Relaxed crystal structures

Sc2O3 (C2/m), relaxed in r2SCAN:
{"group": "C2/m", "cell": {"a": 13.244, "b": 3.192, "c": 7.995, "beta": 100.61}, "sites": [["Sc", "4i", 0.1358, 0, 0.4867], ["Sc", "4i", 0.1917, 0, 0.1365], ["Sc", "4i", 0.4689, 0, 0.184], ["O", "2a", 0, 0, 0], ["O", "4i", 0.033, 0, 0.6586], ["O", "4i", 0.2907, 0, 0.3785], ["O", "4i", 0.3263, 0, 0.0349], ["O", "4i", 0.3741, 0, 0.7206]]}

Sc4TaNb3O16 (Pmm2), relaxed in r2SCAN:
{"group": "Pmm2", "cell": {"a": 6.738, "b": 6.738, "c": 6.282}, "sites": [["Sc", "1a", 0, 0, 0], ["Sc", "1b", 0, 0.5, 0.2473], ["Sc", "1d", 0.5, 0.5, 0.4973], ["Sc", "1c", 0.5, 0, 0.7471], ["Ta", "1a", 0, 0, 0.4895], ["Nb", "1b", 0, 0.5, 0.7373], ["Nb", "1d", 0.5, 0.5, 0.9872], ["Nb", "1c", 0.5, 0, 0.2368], ["O", "2g", 0, 0.1929, 0.2648], ["O", "2g", 0, 0.1974, 0.7371], ["O", "2f", 0.1926, 0.5, 0.5154], ["O", "2f", 0.198, 0.5, 0.9873], ["O", "2h", 0.5, 0.3074, 0.765], ["O", "2h", 0.5, 0.302, 0.2379], ["O", "2e", 0.3078, 0, 0.0149], ["O", "2e", 0.3011, 0, 0.4882]]}

ScTaO4 (P21/c), relaxed in r2SCAN:
{"group": "P2_1/c", "cell": {"a": 6.289, "b": 4.775, "c": 5.677, "beta": 123.31}, "sites": [["Sc", "2a", 0, 0, 0], ["Ta", "2b", 0.5, 0, 0], ["O", "4e", 0.1682, 0.3171, 0.304], ["O", "4e", 0.6374, 0.293, 0.3057]]}

Sc4TaNb3O16 (Pmm2), relaxed in PBEsol:
{"group": "Pmm2", "cell": {"a": 6.724, "b": 6.724, "c": 6.25}, "sites": [["Sc", "1a", 0, 0, 0], ["Sc", "1b", 0, 0.5, 0.2477], ["Sc", "1d", 0.5, 0.5, 0.4976], ["Sc", "1c", 0.5, 0, 0.7475], ["Ta", "1a", 0, 0, 0.4898], ["Nb", "1b", 0, 0.5, 0.7381], ["Nb", "1d", 0.5, 0.5, 0.9879], ["Nb", "1c", 0.5, 0, 0.2373], ["O", "2g", 0, 0.1933, 0.2636], ["O", "2g", 0, 0.1975, 0.7371], ["O", "2f", 0.1928, 0.5, 0.5146], ["O", "2f", 0.1979, 0.5, 0.987], ["O", "2h", 0.5, 0.3072, 0.7642], ["O", "2h", 0.5, 0.3021, 0.2375], ["O", "2e", 0.3075, 0, 0.014], ["O", "2e", 0.3015, 0, 0.4878]]}

ScNbO4 (P21212), relaxed in r2SCAN:
{"group": "P2_12_12", "cell": {"a": 5.165, "b": 4.731, "c": 5.737}, "sites": [["Sc", "2a", 0, 0, 0.9204], ["Nb", "2b", 0, 0.5, 0.4006], ["O", "4c", 0.1616, 0.2817, 0.1476], ["O", "4c", 0.3241, 0.7349, 0.3768]]}

ScNbO4 (P-421m), no spin, relaxed in r2SCAN:
{"group": "P-42_1m", "cell": {"a": 4.758, "c": 6.286}, "sites": [["Sc", "2c", 0, 0.5, 0.872], ["Nb", "2c", 0, 0.5, 0.3661], ["O", "4e", 0.191, 0.691, 0.1387], ["O", "4e", 0.2014, 0.7014, 0.6112]]}

Sc10TaNb9O40 (C2), relaxed in r2SCAN:
{"group": "C2", "cell": {"a": 21.314, "b": 6.281, "c": 15.071, "beta": 135}, "sites": [["Sc", "2a", 0, 0, 0], ["Sc", "4c", 0.2, -0.0028, 0.6], ["Sc", "4c", 0.4, -0.003, 0.2], ["Sc", "2b", 0, 0.2472, 0.5], ["Sc", "4c", 0.1991, 0.2472, 0.0996], ["Sc", "4c", 0.3999, 0.2471, 0.7], ["Ta", "2a", 0, 0.4906, 0], ["Nb", "4c", 0.2, 0.4874, 0.5999], ["Nb", "4c", 0.3999, 0.4862, 0.1999], ["Nb", "2b", 0, 0.7371, 0.5], ["Nb", "4c", 0.2005, 0.7372, 0.1003], ["Nb", "4c", 0.4003, 0.7368, 0.7002], ["O", "4c", 0.0771, 0.2647, 0.0385], ["O", "4c", 0.2769, 0.2648, 0.6383], ["O", "4c", 0.477, 0.2646, 0.2386], ["O", "4c", 0.6771, 0.2649, 0.8385], ["O", "4c", 0.877, 0.265, 0.4386], ["O", "4c", 0.079, 0.7368, 0.0395], ["O", "4c", 0.2792, 0.7376, 0.6396], ["O", "4c", 0.4792, 0.7378, 0.2395], ["O", "4c", 0.6792, 0.7378, 0.8396], ["O", "4c", 0.8792, 0.7377, 0.4397], ["O", "4c", 0.0386, 0.5149, 0.6155], ["O", "4c", 0.2385, 0.5151, 0.2156], ["O", "4c", 0.4384, 0.5146, 0.8154], ["O", "4c", 0.6384, 0.5149, 0.4154], ["O", "4c", 0.8385, 0.5151, 0.0155], ["O", "4c", 0.0396, 0.9877, 0.6188], ["O", "4c", 0.2395, 0.9873, 0.2188], ["O", "4c", 0.4398, 0.9881, 0.8195], ["O", "4c", 0.6396, 0.9876, 0.4185], ["O", "4c", 0.8397, 0.9874, 0.0188]]}

Sc10TaNb9O40 (P2), relaxed in r2SCAN:
{"group": "P2", "cell": {"a": 10.992, "b": 5.688, "c": 11.187, "beta": 93.22}, "sites": [["Ta", "1a", 0, 0.6785, 0], ["Nb", "2e", 0.3997, 0.6829, 0.1998], ["Nb", "2e", 0.1998, 0.6842, 0.5994], ["Nb", "1c", 0.5, 0.3161, 0], ["Nb", "2e", 0.8988, 0.3168, 0.2005], ["Nb", "2e", 0.7001, 0.3161, 0.6], ["Sc", "1b", 0, 0.1821, 0.5], ["Sc", "2e", 0.4005, 0.1814, 0.6999], ["Sc", "2e", 0.1995, 0.1806, 0.0999], ["Sc", "1d", 0.5, 0.817, 0.5], ["Sc", "2e", 0.9004, 0.8182, 0.7013], ["Sc", "2e", 0.6996, 0.8175, 0.1003], ["O", "2e", 0.8253, 0.1151, 0.0847], ["O", "2e", 0.2256, 0.1145, 0.2842], ["O", "2e", 0.6258, 0.114, 0.4845], ["O", "2e", 0.026, 0.1151, 0.6845], ["O", "2e", 0.426, 0.1141, 0.8842], ["O", "2e", 0.7258, 0.8853, 0.2847], ["O", "2e", 0.1257, 0.8858, 0.4838], ["O", "2e", 0.5259, 0.8848, 0.6844], ["O", "2e", 0.9258, 0.8859, 0.885], ["O", "2e", 0.326, 0.8852, 0.0842], ["O", "2e", 0.9506, 0.3953, 0.882], ["O", "2e", 0.3501, 0.3929, 0.0812], ["O", "2e", 0.7498, 0.3933, 0.2813], ["O", "2e", 0.1501, 0.3935, 0.4813], ["O", "2e", 0.5503, 0.3932, 0.681], ["O", "2e", 0.8496, 0.6071, 0.0816], ["O", "2e", 0.2499, 0.6061, 0.2811], ["O", "2e", 0.6503, 0.606, 0.4814], ["O", "2e", 0.0504, 0.6066, 0.681], ["O", "2e", 0.4503, 0.6057, 0.8811]]}
